Relaxed structures from a DFT study of the C vacancy at the threading edge (a-type) dislocation in SiC (P63mc)

They can include metastable forms and reference structures, such as a clean host or a free molecule. Learned potentials proposed many of the starting structures, and made any amorphous part.

The defect in the dipole's cell (C239Si240, charge +2), relaxed in r2SCAN:
479
Lattice="13.9724 -16.1839 0.0157 16.7774 16.1839 -0.0009 0 0 10.0766" pbc="T T T"
Si 16.597 -11.294 0.014
Si 18.232 -8.569 0.013
Si 21.333 -8.537 0.016
Si 19.754 -5.734 0.019
Si 22.879 -5.724 0.015
Si 3.009 -3.259 0.004
Si 11.861 -3.207 0.007
Si 24.573 -3.052 0.015
Si 21.312 -2.883 0.015
Si 9.963 -0.531 0.005
Si 26.496 -0.41 0.018
Si 29.588 -0.441 0.014
Si 23.35 -0.301 0.035
Si 7.64 2.072 0.016
Si 9.009 4.906 0.005
Si 10.476 7.691 0
Si 16.809 13.048 0.001
Si 13.744 13.076 0.001
Si 4.819 -0.751 0.059
C 5.968 -3.46 1.841
C 7.386 -1.001 1.788
C 18.781 -0.128 1.807
C 14.811 -13.956 1.903
C 10.413 -11.254 1.889
C 13.479 -11.274 1.9
C 16.608 -11.294 1.911
C 8.992 -8.597 1.88
C 12.032 -8.612 1.892
C 15.109 -8.587 1.903
C 18.234 -8.563 1.912
C 21.332 -8.536 1.915
C 7.484 -6.009 1.87
C 10.51 -5.98 1.882
C 13.53 -5.909 1.897
C 16.617 -5.851 1.903
C 19.761 -5.708 1.919
C 22.883 -5.72 1.914
C 8.936 -3.41 1.869
C 3.037 -3.236 1.887
C 11.862 -3.228 1.897
C 14.89 -3.173 1.9
C 18.007 -3.065 1.907
C 24.61 -3.069 1.911
C 21.347 -2.821 1.917
C 4.726 -0.617 1.93
C 1.848 -0.48 1.875
C 10.057 -0.539 1.895
C 12.983 -0.461 1.887
C 15.968 -0.399 1.888
C 26.529 -0.416 1.906
C 29.59 -0.443 1.901
C 23.46 -0.309 1.92
C 7.48 1.959 1.906
C 4.029 2.147 1.894
C 10.793 2.212 1.895
C 28.49 2.249 1.897
C 13.902 2.293 1.885
C 25.474 2.307 1.89
C 16.87 2.4 1.868
C 22.578 2.488 1.869
C 19.761 2.557 1.857
C 5.814 4.803 1.9
C 8.968 4.859 1.906
C 12.11 4.972 1.894
C 15.172 5.034 1.881
C 24.183 5.025 1.874
C 18.175 5.098 1.868
C 21.184 5.143 1.867
C 10.463 7.674 1.898
C 13.568 7.697 1.889
C 16.62 7.717 1.88
C 19.654 7.7 1.873
C 22.722 7.653 1.872
C 21.204 10.228 1.869
C 18.183 10.344 1.881
C 12.053 10.389 1.892
C 15.14 10.378 1.886
C 16.82 13.038 1.887
C 13.762 13.062 1.891
Si 21.138 1.497 2.367
Si 13.183 -14.858 2.532
Si 11.904 -12.163 2.528
Si 14.997 -12.174 2.529
Si 10.493 -9.495 2.524
Si 13.558 -9.496 2.528
Si 16.662 -9.48 2.531
Si 19.791 -9.504 2.533
Si 9.001 -6.864 2.519
Si 5.947 -6.815 2.517
Si 12.034 -6.85 2.524
Si 15.092 -6.79 2.529
Si 18.217 -6.706 2.534
Si 21.323 -6.662 2.537
Si 7.462 -4.3 2.511
Si 4.45 -4.239 2.511
Si 10.449 -4.242 2.519
Si 13.418 -4.127 2.526
Si 16.505 -4.05 2.53
Si 26.132 -4.004 2.538
Si 22.948 -3.872 2.549
Si 19.715 -3.818 2.55
Si 5.977 -1.763 2.518
Si 8.824 -1.694 2.522
Si 3.212 -1.471 2.538
Si 11.596 -1.443 2.528
Si 14.558 -1.389 2.52
Si 17.611 -1.303 2.523
Si 24.908 -1.299 2.543
Si 27.999 -1.347 2.535
Si 5.505 1.097 2.512
Si 9.33 1.171 2.522
Si 2.318 1.276 2.514
Si 12.464 1.313 2.516
Si 15.495 1.381 2.51
Si 23.922 1.449 2.525
Si 26.903 1.353 2.531
Si 18.404 1.549 2.489
Si 7.407 3.864 2.514
Si 4.177 3.951 2.511
Si 10.602 4.016 2.515
Si 13.696 4.088 2.514
Si 25.637 4.074 2.522
Si 16.713 4.161 2.507
Si 22.645 4.228 2.512
Si 19.704 4.28 2.508
Si 8.922 6.72 2.521
Si 12.037 6.781 2.519
Si 15.108 6.81 2.516
Si 18.138 6.84 2.514
Si 24.227 6.763 2.517
Si 21.181 6.858 2.516
Si 19.666 9.425 2.517
Si 10.47 9.51 2.523
Si 13.587 9.486 2.519
Si 16.645 9.476 2.518
Si 15.257 12.15 2.52
Si 18.273 12.095 2.521
Si 17.063 14.81 2.518
Si 21.772 -0.982 2.656
C 5.973 -1.831 4.324
C 13.221 -14.862 4.43
C 11.92 -12.172 4.423
C 15.019 -12.182 4.428
C 10.497 -9.506 4.415
C 13.566 -9.503 4.423
C 16.67 -9.488 4.433
C 19.792 -9.521 4.441
C 9.001 -6.872 4.402
C 12.029 -6.857 4.415
C 5.945 -6.817 4.396
C 15.089 -6.795 4.428
C 18.216 -6.716 4.44
C 21.325 -6.68 4.444
C 4.446 -4.262 4.38
C 7.46 -4.318 4.385
C 10.431 -4.249 4.4
C 13.396 -4.139 4.42
C 16.49 -4.051 4.434
C 26.148 -4.004 4.439
C 8.781 -1.709 4.394
C 3.246 -1.502 4.41
C 11.548 -1.47 4.418
C 14.525 -1.404 4.415
C 28.032 -1.352 4.43
C 17.614 -1.306 4.41
C 24.906 -1.288 4.435
C 5.585 1.092 4.428
C 9.283 1.171 4.43
C 2.376 1.274 4.421
C 12.428 1.302 4.42
C 26.903 1.347 4.424
C 15.505 1.363 4.41
C 23.818 1.438 4.412
C 18.545 1.503 4.386
C 4.194 3.94 4.419
C 7.409 3.858 4.421
C 10.592 4.003 4.419
C 13.686 4.067 4.413
C 16.722 4.125 4.403
C 25.638 4.057 4.415
C 22.646 4.238 4.388
C 19.706 4.271 4.383
C 8.923 6.705 4.424
C 12.036 6.766 4.419
C 15.11 6.791 4.41
C 18.136 6.827 4.398
C 24.227 6.76 4.402
C 21.178 6.866 4.393
C 19.663 9.418 4.394
C 10.475 9.495 4.427
C 13.595 9.477 4.417
C 16.651 9.466 4.406
C 15.279 12.143 4.413
C 18.289 12.083 4.4
C 17.108 14.799 4.414
C 22.95 -3.901 4.457
C 19.72 -3.826 4.454
C 21.691 -1.097 4.493
Si 10.424 -11.266 5.046
Si 13.492 -11.283 5.048
Si 16.617 -11.303 5.048
Si 8.995 -8.604 5.041
Si 12.035 -8.621 5.045
Si 15.11 -8.595 5.048
Si 7.481 -6.026 5.037
Si 10.502 -5.991 5.042
Si 13.52 -5.923 5.046
Si 5.957 -3.512 5.036
Si 8.915 -3.439 5.043
Si 3.048 -3.264 5.033
Si 11.834 -3.25 5.044
Si 14.858 -3.186 5.047
Si 4.799 -0.669 5.01
Si 15.924 -0.406 5.045
Si 4.063 2.139 5.043
Si 10.778 2.209 5.047
Si 13.892 2.281 5.041
Si 16.921 2.368 5.043
Si 22.465 2.525 5.036
Si 19.924 2.564 5.025
Si 5.81 4.809 5.038
Si 8.976 4.862 5.033
Si 12.107 4.961 5.036
Si 15.172 5.013 5.036
Si 24.19 5.026 5.04
Si 18.174 5.09 5.034
Si 21.182 5.16 5.03
Si 10.47 7.664 5.037
Si 13.571 7.688 5.037
Si 16.621 7.709 5.035
Si 19.649 7.699 5.034
Si 22.721 7.652 5.037
Si 21.198 10.213 5.035
Si 18.187 10.334 5.034
Si 12.065 10.385 5.041
Si 15.152 10.372 5.038
Si 16.847 13.029 5.038
Si 13.791 13.059 5.039
Si 14.842 -13.963 5.053
Si 18.232 -8.572 5.051
Si 21.333 -8.548 5.054
Si 16.608 -5.86 5.051
Si 19.76 -5.733 5.053
Si 22.897 -5.745 5.057
Si 17.995 -3.082 5.055
Si 24.628 -3.068 5.06
Si 21.385 -2.889 5.071
Si 7.305 -1.069 5.127
Si 9.987 -0.564 5.064
Si 1.906 -0.492 5.059
Si 12.924 -0.476 5.051
Si 26.561 -0.421 5.055
Si 29.638 -0.45 5.058
Si 23.409 -0.321 5.056
Si 18.912 -0.197 5.063
Si 7.496 2.022 5.051
Si 28.507 2.241 5.051
Si 25.444 2.295 5.052
C 14.845 -13.964 6.946
C 10.425 -11.252 6.931
C 13.49 -11.273 6.937
C 16.616 -11.303 6.942
C 9 -8.579 6.92
C 12.034 -8.602 6.931
C 15.11 -8.588 6.94
C 7.485 -5.994 6.91
C 10.498 -5.952 6.922
C 13.521 -5.903 6.935
C 16.613 -5.854 6.947
C 5.951 -3.494 6.894
C 8.884 -3.357 6.903
C 3.043 -3.266 6.903
C 11.822 -3.224 6.927
C 14.865 -3.172 6.936
C 18.004 -3.078 6.949
C 5.141 -0.774 6.877
C 6.783 -0.806 6.891
C 9.819 -0.554 6.936
C 2.033 -0.501 6.941
C 12.882 -0.472 6.935
C 15.922 -0.423 6.925
C 26.588 -0.422 6.943
C 29.67 -0.449 6.945
C 18.952 -0.325 6.906
C 23.542 -0.338 6.929
C 4.087 2.125 6.939
C 7.588 2.086 6.94
C 10.811 2.224 6.94
C 28.518 2.244 6.938
C 13.903 2.285 6.929
C 16.907 2.348 6.917
C 25.492 2.295 6.932
C 22.606 2.545 6.897
C 19.783 2.566 6.89
C 5.827 4.795 6.938
C 8.998 4.895 6.929
C 12.121 4.98 6.928
C 15.183 5.025 6.922
C 18.176 5.111 6.91
C 24.196 5.056 6.917
C 21.183 5.182 6.899
C 10.472 7.681 6.934
C 13.574 7.701 6.927
C 16.621 7.725 6.918
C 19.648 7.719 6.908
C 22.722 7.68 6.91
C 21.195 10.233 6.907
C 18.183 10.347 6.914
C 12.054 10.397 6.934
C 15.148 10.386 6.925
C 16.846 13.039 6.921
C 13.776 13.066 6.928
C 18.233 -8.578 6.95
C 21.334 -8.549 6.953
C 19.753 -5.741 6.954
C 22.878 -5.73 6.958
C 24.593 -3.063 6.956
C 21.305 -2.87 6.973
Si 7.352 -2.567 7.547
Si 4.582 -2.482 7.542
Si 18.28 3.381 7.542
Si 16.497 -13.101 7.575
Si 13.334 -13.049 7.57
Si 11.978 -10.372 7.566
Si 15.068 -10.388 7.569
Si 18.221 -10.43 7.572
Si 8.956 -10.313 7.563
Si 7.489 -7.709 7.558
Si 10.52 -7.708 7.562
Si 13.562 -7.694 7.566
Si 16.658 -7.675 7.57
Si 19.776 -7.611 7.573
Si 22.877 -7.585 7.576
Si 5.957 -5.179 7.555
Si 8.969 -5.105 7.56
Si 11.971 -5.011 7.563
Si 15.024 -4.973 7.566
Si 18.134 -4.895 7.57
Si 24.488 -4.864 7.574
Si 21.31 -4.769 7.581
Si 10.258 -2.335 7.561
Si 13.265 -2.264 7.563
Si 16.336 -2.211 7.564
Si 26.25 -2.195 7.574
Si 19.518 -2.086 7.564
Si 23.069 -2.084 7.582
Si 3.749 0.35 7.566
Si 8.113 0.339 7.569
Si 0.549 0.449 7.562
Si 11.249 0.448 7.569
Si 14.309 0.505 7.564
Si 25.148 0.529 7.574
Si 28.197 0.476 7.573
Si 17.311 0.581 7.554
Si 22.334 0.843 7.56
Si 20.125 0.881 7.552
Si 5.829 2.93 7.574
Si 9.132 3.091 7.563
Si 12.298 3.19 7.56
Si 15.346 3.25 7.554
Si 27.053 3.169 7.566
Si 24.117 3.326 7.553
Si 21.2 3.496 7.569
Si 7.389 5.774 7.559
Si 10.527 5.86 7.558
Si 13.627 5.915 7.556
Si 16.655 5.973 7.554
Si 19.663 6.006 7.555
Si 22.715 5.969 7.558
Si 21.188 8.521 7.555
Si 12.024 8.596 7.558
Si 15.102 8.614 7.556
Si 18.143 8.603 7.554
Si 19.727 11.17 7.553
Si 13.634 11.286 7.557
Si 16.702 11.269 7.555
Si 18.42 13.909 7.555
Si 15.375 13.961 7.557
C 8.945 -10.308 9.444
C 7.491 -7.694 9.437
C 10.52 -7.7 9.449
C 5.961 -5.148 9.428
C 8.985 -5.087 9.44
C 4.527 -2.463 9.432
C 7.41 -2.537 9.399
C 3.565 0.378 9.437
C 8.307 0.369 9.422
C 17.441 0.603 9.433
C 20.409 0.887 9.443
C 22.042 0.856 9.448
C 15.382 3.267 9.44
C 24.089 3.327 9.43
C 18.308 3.386 9.417
C 21.202 3.535 9.425
C 16.666 5.979 9.439
C 19.666 6.019 9.431
C 22.718 5.982 9.432
C 21.194 8.531 9.435
C 15.1 8.621 9.449
C 18.141 8.61 9.441
C 19.716 11.179 9.444
C 16.687 11.279 9.449
C 18.373 13.922 9.447
C 14.428 -15.722 9.463
C 16.469 -13.092 9.476
C 13.299 -13.039 9.465
C 11.964 -10.363 9.457
C 15.058 -10.381 9.469
C 18.223 -10.433 9.48
C 13.563 -7.682 9.462
C 16.662 -7.668 9.472
C 19.775 -7.598 9.481
C 22.876 -7.577 9.481
C 11.985 -4.991 9.457
C 15.041 -4.956 9.464
C 18.146 -4.877 9.473
C 24.474 -4.856 9.475
C 21.309 -4.758 9.491
C 10.304 -2.309 9.452
C 13.314 -2.244 9.459
C 16.385 -2.189 9.465
C 26.204 -2.187 9.473
C 19.564 -2.062 9.481
C 23.02 -2.08 9.484
C 11.356 0.47 9.451
C 14.4 0.525 9.452
C 25.023 0.548 9.47
C 28.116 0.487 9.466
C 5.834 2.879 9.473
C 9.157 3.095 9.475
C 12.333 3.204 9.458
C 27.018 3.181 9.454
C 7.389 5.773 9.467
C 10.533 5.867 9.464
C 13.638 5.925 9.451
C 12.021 8.603 9.457
C 13.616 11.294 9.454
C 15.329 13.97 9.452
Si 14.792 -13.958 10.089
Si 13.469 -11.265 10.087
Si 10.408 -11.24 10.082
Si 8.994 -8.572 10.078
Si 12.03 -8.595 10.082
Si 15.105 -8.58 10.086
Si 7.486 -5.976 10.074
Si 10.508 -5.949 10.078
Si 13.532 -5.892 10.083
Si 16.623 -5.843 10.085
Si 5.954 -3.436 10.053
Si 8.917 -3.349 10.069
Si 14.9 -3.156 10.083
Si 18.031 -3.06 10.084
Si 7.119 -0.831 10.076
Si 1.898 -0.491 10.067
Si 12.973 -0.454 10.079
Si 16.02 -0.398 10.077
Si 19.135 -0.274 10.082
Si 4.023 2.126 10.075
Si 10.862 2.237 10.079
Si 13.95 2.303 10.073
Si 25.453 2.311 10.083
Si 28.473 2.252 10.087
Si 16.943 2.374 10.06
Si 22.568 2.539 10.062
Si 19.822 2.57 10.053
Si 5.826 4.797 10.075
Si 12.138 4.995 10.077
Si 15.197 5.043 10.07
Si 18.192 5.122 10.068
Si 24.182 5.058 10.075
Si 21.187 5.206 10.079
Si 13.576 7.713 10.075
Si 16.624 7.733 10.073
Si 19.651 7.732 10.074
Si 22.726 7.689 10.074
Si 21.199 10.25 10.072
Si 12.045 10.406 10.075
Si 15.136 10.394 10.075
Si 18.172 10.352 10.075

The defect in the dipole's cell (C239Si240, charge +2), relaxed in r2SCAN:
479
Lattice="13.9724 -16.1839 0.0157 16.7774 16.1839 -0.0009 0 0 10.0766" pbc="T T T"
Si 10.427 -11.227 0.012
Si 9.001 -8.564 0.008
Si 7.484 -5.972 0.006
Si 3.006 -3.272 0.006
Si 8.9 -3.328 0.009
Si 9.945 -0.522 0.005
Si 16.018 -0.394 0.009
Si 26.498 -0.406 0.019
Si 4.053 2.107 0.01
Si 7.653 2.099 0.021
Si 25.471 2.329 0.015
Si 28.499 2.262 0.014
Si 21.189 5.197 0.014
Si 19.653 7.726 0.005
Si 22.729 7.688 0.006
Si 4.802 -0.775 0.077
Si 7.108 -0.8 0.11
Si 19.173 -0.274 0.055
Si 23.292 -0.307 0.062
C 5.954 -3.475 1.849
C 14.848 -13.967 1.901
C 13.5 -11.274 1.899
C 16.632 -11.316 1.905
C 10.436 -11.246 1.894
C 9.002 -8.59 1.886
C 12.041 -8.602 1.893
C 15.117 -8.591 1.897
C 18.232 -8.573 1.897
C 21.332 -8.542 1.898
C 7.482 -6.009 1.878
C 10.503 -5.959 1.887
C 13.529 -5.904 1.892
C 16.613 -5.853 1.891
C 22.886 -5.752 1.885
C 19.749 -5.748 1.887
C 8.903 -3.36 1.885
C 3.017 -3.268 1.887
C 11.85 -3.222 1.894
C 14.883 -3.168 1.894
C 18.009 -3.075 1.889
C 24.598 -3.074 1.892
C 21.339 -2.964 1.876
C 7.287 -0.752 1.939
C 4.67 -0.685 1.926
C 1.83 -0.495 1.875
C 10.033 -0.542 1.885
C 12.976 -0.457 1.89
C 15.996 -0.4 1.897
C 26.507 -0.411 1.908
C 29.58 -0.444 1.9
C 19.001 -0.189 1.909
C 4.112 2.094 1.895
C 7.515 2.06 1.902
C 10.784 2.216 1.892
C 13.89 2.296 1.886
C 25.499 2.311 1.891
C 28.519 2.253 1.898
C 16.871 2.382 1.872
C 22.615 2.499 1.871
C 19.74 2.567 1.863
C 5.824 4.814 1.888
C 8.982 4.888 1.896
C 12.107 4.976 1.89
C 15.164 5.032 1.884
C 24.205 5.036 1.884
C 18.159 5.104 1.878
C 21.186 5.131 1.887
C 22.725 7.648 1.882
C 10.468 7.677 1.885
C 13.564 7.699 1.884
C 16.612 7.715 1.883
C 19.651 7.689 1.882
C 21.198 10.214 1.876
C 18.174 10.328 1.883
C 12.05 10.391 1.88
C 15.134 10.378 1.883
C 16.812 13.03 1.886
C 13.755 13.064 1.885
C 23.357 -0.323 1.98
Si 13.219 -14.859 2.528
Si 11.929 -12.155 2.529
Si 15.023 -12.185 2.524
Si 10.505 -9.483 2.528
Si 13.567 -9.493 2.526
Si 16.669 -9.5 2.522
Si 19.788 -9.516 2.518
Si 9 -6.853 2.525
Si 5.946 -6.817 2.524
Si 12.027 -6.834 2.524
Si 15.088 -6.792 2.521
Si 18.201 -6.732 2.512
Si 21.318 -6.689 2.511
Si 4.446 -4.251 2.516
Si 7.452 -4.293 2.516
Si 10.417 -4.208 2.522
Si 13.404 -4.121 2.521
Si 16.493 -4.05 2.515
Si 26.132 -4.006 2.522
Si 19.686 -3.898 2.5
Si 22.952 -3.932 2.498
Si 5.972 -1.776 2.511
Si 8.722 -1.615 2.522
Si 3.187 -1.508 2.533
Si 11.568 -1.438 2.519
Si 14.559 -1.382 2.514
Si 17.665 -1.292 2.506
Si 24.872 -1.302 2.521
Si 27.994 -1.348 2.526
Si 5.729 0.964 2.468
Si 9.29 1.181 2.504
Si 2.378 1.252 2.505
Si 12.442 1.32 2.513
Si 15.477 1.385 2.512
Si 26.936 1.365 2.527
Si 18.411 1.515 2.502
Si 23.946 1.455 2.532
Si 4.214 3.909 2.498
Si 7.425 3.894 2.497
Si 10.597 4.019 2.508
Si 13.685 4.09 2.514
Si 25.662 4.088 2.527
Si 16.704 4.156 2.515
Si 22.674 4.249 2.537
Si 19.68 4.293 2.532
Si 8.93 6.721 2.508
Si 12.036 6.78 2.512
Si 15.102 6.809 2.517
Si 18.129 6.843 2.522
Si 24.238 6.776 2.527
Si 21.183 6.851 2.528
Si 19.664 9.415 2.522
Si 10.476 9.496 2.502
Si 13.585 9.485 2.512
Si 16.639 9.471 2.519
Si 15.254 12.147 2.516
Si 18.265 12.077 2.521
Si 17.06 14.803 2.515
Si 21.154 1.837 2.67
Si 21.574 -1.273 2.77
C 5.953 -1.865 4.327
C 13.268 -14.864 4.428
C 11.951 -12.161 4.425
C 15.041 -12.187 4.424
C 10.514 -9.488 4.418
C 13.575 -9.499 4.421
C 16.676 -9.5 4.424
C 19.792 -9.524 4.427
C 9.002 -6.867 4.407
C 5.942 -6.83 4.404
C 12.027 -6.845 4.415
C 15.086 -6.797 4.42
C 18.204 -6.732 4.42
C 21.32 -6.688 4.421
C 4.439 -4.281 4.388
C 7.452 -4.325 4.392
C 10.413 -4.235 4.404
C 13.384 -4.135 4.416
C 16.479 -4.055 4.421
C 26.141 -4.004 4.426
C 19.684 -3.879 4.411
C 22.947 -3.906 4.415
C 8.748 -1.693 4.401
C 3.23 -1.53 4.407
C 11.523 -1.466 4.413
C 14.497 -1.407 4.41
C 28.058 -1.361 4.422
C 17.591 -1.33 4.393
C 24.956 -1.318 4.411
C 5.668 1.052 4.414
C 9.264 1.179 4.421
C 2.414 1.257 4.416
C 12.389 1.309 4.418
C 15.417 1.378 4.416
C 26.993 1.364 4.427
C 24.045 1.515 4.42
C 18.326 1.555 4.406
C 21.178 1.61 4.41
C 4.218 3.921 4.408
C 7.415 3.868 4.411
C 10.582 4.009 4.412
C 13.664 4.077 4.414
C 25.686 4.096 4.422
C 16.682 4.152 4.412
C 22.682 4.221 4.414
C 19.675 4.251 4.409
C 8.923 6.71 4.411
C 12.028 6.773 4.412
C 15.095 6.802 4.411
C 18.125 6.827 4.406
C 21.178 6.835 4.405
C 24.24 6.767 4.411
C 19.66 9.401 4.4
C 10.472 9.498 4.408
C 13.587 9.481 4.41
C 16.643 9.462 4.406
C 15.273 12.139 4.408
C 18.28 12.066 4.4
C 17.113 14.787 4.411
Si 14.889 -13.969 5.049
Si 13.522 -11.277 5.046
Si 16.641 -11.32 5.039
Si 9.005 -8.593 5.048
Si 12.047 -8.606 5.046
Si 15.119 -8.598 5.041
Si 18.232 -8.588 5.038
Si 21.331 -8.562 5.037
Si 7.478 -6.026 5.044
Si 10.496 -5.975 5.044
Si 13.516 -5.916 5.042
Si 16.6 -5.865 5.039
Si 19.742 -5.777 5.031
Si 22.892 -5.77 5.036
Si 5.949 -3.521 5.047
Si 8.891 -3.417 5.048
Si 3.044 -3.283 5.035
Si 11.816 -3.241 5.042
Si 14.842 -3.185 5.041
Si 17.971 -3.093 5.045
Si 21.328 -3.026 4.982
Si 4.787 -0.703 5.002
Si 12.886 -0.467 5.048
Si 7.499 2.015 5.036
Si 4.116 2.108 5.021
Si 10.749 2.21 5.037
Si 13.834 2.291 5.044
Si 5.822 4.799 5.026
Si 8.969 4.862 5.023
Si 12.089 4.966 5.032
Si 15.143 5.031 5.04
Si 18.155 5.095 5.047
Si 21.182 5.118 5.042
Si 22.72 7.642 5.045
Si 10.465 7.662 5.026
Si 13.561 7.693 5.034
Si 16.613 7.709 5.039
Si 19.65 7.683 5.042
Si 21.195 10.201 5.042
Si 18.185 10.322 5.037
Si 12.062 10.382 5.029
Si 15.149 10.369 5.035
Si 16.848 13.021 5.036
Si 13.794 13.053 5.034
Si 10.463 -11.237 5.053
Si 24.628 -3.086 5.054
Si 7.26 -1.017 5.097
Si 9.955 -0.559 5.063
Si 1.916 -0.503 5.058
Si 15.841 -0.376 5.055
Si 26.66 -0.386 5.067
Si 29.67 -0.446 5.057
Si 18.607 -0.074 5.133
Si 23.847 -0.124 5.14
Si 28.579 2.256 5.055
Si 16.799 2.409 5.058
Si 25.589 2.36 5.07
Si 19.757 2.516 5.051
Si 22.612 2.485 5.057
Si 24.211 5.041 5.054
C 14.87 -13.966 6.943
C 13.509 -11.267 6.936
C 16.631 -11.309 6.934
C 10.448 -11.236 6.937
C 9.008 -8.572 6.926
C 12.043 -8.592 6.932
C 15.117 -8.587 6.934
C 18.234 -8.58 6.936
C 21.333 -8.549 6.935
C 7.484 -5.996 6.917
C 10.495 -5.943 6.925
C 13.521 -5.897 6.931
C 16.611 -5.852 6.934
C 19.745 -5.746 6.927
C 22.876 -5.729 6.932
C 5.95 -3.498 6.907
C 3.037 -3.28 6.904
C 8.868 -3.347 6.914
C 11.813 -3.217 6.925
C 14.858 -3.166 6.929
C 17.998 -3.076 6.933
C 24.587 -3.057 6.94
C 21.296 -2.813 6.881
C 5.129 -0.784 6.876
C 6.768 -0.807 6.89
C 2.034 -0.509 6.939
C 9.804 -0.546 6.94
C 12.868 -0.464 6.932
C 15.906 -0.408 6.932
C 26.598 -0.408 6.947
C 29.677 -0.449 6.943
C 18.935 -0.307 6.899
C 23.542 -0.319 6.913
C 4.111 2.113 6.925
C 7.587 2.091 6.934
C 10.797 2.231 6.933
C 13.878 2.296 6.934
C 28.549 2.255 6.943
C 16.868 2.368 6.938
C 19.75 2.576 6.909
C 22.642 2.555 6.913
C 5.833 4.795 6.927
C 8.996 4.901 6.919
C 12.111 4.988 6.924
C 15.167 5.035 6.927
C 18.163 5.116 6.922
C 24.214 5.065 6.929
C 21.186 5.175 6.909
C 10.469 7.687 6.921
C 13.566 7.708 6.924
C 16.614 7.726 6.921
C 19.648 7.71 6.916
C 22.725 7.673 6.919
C 21.195 10.224 6.914
C 18.18 10.338 6.916
C 12.048 10.402 6.923
C 15.142 10.387 6.922
C 16.843 13.033 6.919
C 13.772 13.07 6.921
C 25.534 2.322 6.95
Si 21.302 -4.793 7.538
Si 4.576 -2.492 7.546
Si 19.495 -2.07 7.54
Si 23.064 -2.081 7.545
Si 7.389 5.768 7.547
Si 10.52 5.862 7.55
Si 8.901 8.589 7.544
Si 12.02 8.598 7.55
Si 16.528 -13.111 7.569
Si 13.369 -13.042 7.573
Si 12 -10.359 7.569
Si 15.088 -10.389 7.565
Si 18.231 -10.437 7.563
Si 8.973 -10.301 7.572
Si 7.491 -7.707 7.566
Si 10.525 -7.696 7.566
Si 13.569 -7.687 7.563
Si 16.661 -7.676 7.56
Si 19.774 -7.625 7.557
Si 5.955 -5.18 7.565
Si 8.961 -5.091 7.568
Si 11.966 -5.002 7.562
Si 15.019 -4.968 7.559
Si 18.125 -4.896 7.554
Si 24.486 -4.866 7.559
Si 7.338 -2.543 7.57
Si 10.242 -2.328 7.563
Si 13.25 -2.256 7.56
Si 16.32 -2.203 7.559
Si 26.256 -2.191 7.568
Si 3.758 0.341 7.567
Si 8.085 0.337 7.585
Si 0.567 0.449 7.562
Si 11.227 0.455 7.569
Si 14.28 0.52 7.572
Si 28.226 0.492 7.582
Si 17.269 0.615 7.593
Si 25.193 0.575 7.609
Si 20.112 0.899 7.555
Si 22.324 0.869 7.559
Si 5.842 2.924 7.567
Si 9.126 3.092 7.555
Si 12.276 3.196 7.56
Si 27.094 3.193 7.583
Si 15.316 3.265 7.57
Si 24.139 3.345 7.576
Si 18.258 3.392 7.567
Si 21.198 3.488 7.562
Si 13.614 5.921 7.556
Si 16.643 5.977 7.561
Si 19.661 5.999 7.565
Si 22.718 5.966 7.568
Si 21.189 8.516 7.563
Si 15.098 8.615 7.555
Si 18.142 8.596 7.558
Si 19.726 11.161 7.557
Si 13.633 11.286 7.551
Si 16.703 11.264 7.555
Si 18.422 13.902 7.555
Si 15.381 13.961 7.554
C 7.493 -7.695 9.445
C 5.96 -5.15 9.435
C 8.979 -5.075 9.45
C 21.303 -4.769 9.444
C 4.519 -2.478 9.428
C 7.397 -2.501 9.436
C 3.563 0.369 9.434
C 8.286 0.377 9.441
C 11.346 0.476 9.45
C 20.407 0.889 9.439
C 22.034 0.859 9.446
C 24.101 3.332 9.445
C 18.301 3.387 9.435
C 21.204 3.528 9.429
C 16.659 5.979 9.446
C 19.666 6.011 9.443
C 22.722 5.976 9.445
C 21.194 8.524 9.443
C 12.019 8.608 9.448
C 15.096 8.621 9.447
C 18.139 8.601 9.445
C 19.712 11.166 9.446
C 13.613 11.297 9.447
C 16.684 11.274 9.448
C 18.369 13.914 9.446
C 15.327 13.97 9.448
C 14.43 -15.725 9.461
C 16.494 -13.102 9.472
C 13.323 -13.037 9.466
C 11.982 -10.356 9.46
C 15.075 -10.382 9.465
C 18.23 -10.435 9.468
C 8.958 -10.303 9.452
C 10.526 -7.69 9.454
C 13.571 -7.677 9.46
C 16.666 -7.667 9.461
C 19.774 -7.606 9.46
C 22.875 -7.58 9.461
C 11.984 -4.985 9.456
C 15.04 -4.951 9.457
C 18.142 -4.88 9.454
C 24.47 -4.854 9.458
C 10.297 -2.303 9.452
C 13.308 -2.238 9.456
C 16.381 -2.185 9.458
C 26.2 -2.182 9.464
C 19.569 -2.066 9.462
C 23.002 -2.081 9.458
C 14.394 0.53 9.458
C 25.011 0.55 9.494
C 28.119 0.492 9.47
C 17.453 0.602 9.464
C 5.847 2.885 9.464
C 9.163 3.11 9.462
C 12.324 3.211 9.456
C 27.041 3.191 9.464
C 15.369 3.273 9.45
C 7.392 5.776 9.454
C 10.534 5.876 9.454
C 13.631 5.93 9.45
Si 14.82 -13.961 10.088
Si 13.489 -11.261 10.087
Si 16.614 -11.306 10.085
Si 12.037 -8.584 10.084
Si 15.112 -8.581 10.081
Si 18.231 -8.58 10.076
Si 21.332 -8.547 10.076
Si 10.502 -5.934 10.082
Si 13.529 -5.886 10.079
Si 16.616 -5.845 10.073
Si 19.742 -5.754 10.062
Si 22.878 -5.739 10.061
Si 5.951 -3.433 10.065
Si 11.848 -3.198 10.083
Si 14.89 -3.151 10.077
Si 18.025 -3.062 10.065
Si 24.567 -3.051 10.068
Si 21.299 -2.914 10.055
Si 1.903 -0.498 10.069
Si 12.959 -0.447 10.081
Si 29.595 -0.441 10.09
Si 10.852 2.243 10.078
Si 13.935 2.31 10.078
Si 16.933 2.381 10.074
Si 22.573 2.541 10.073
Si 19.82 2.567 10.069
Si 5.832 4.791 10.066
Si 9.013 4.913 10.073
Si 12.132 4.998 10.074
Si 15.188 5.047 10.076
Si 18.187 5.122 10.078
Si 24.194 5.066 10.084
Si 10.477 7.69 10.065
Si 13.573 7.715 10.071
Si 16.62 7.731 10.077
Si 21.2 10.246 10.08
Si 18.172 10.343 10.078
Si 12.046 10.406 10.064
Si 15.136 10.393 10.072
Si 16.81 13.044 10.076
Si 13.745 13.077 10.069
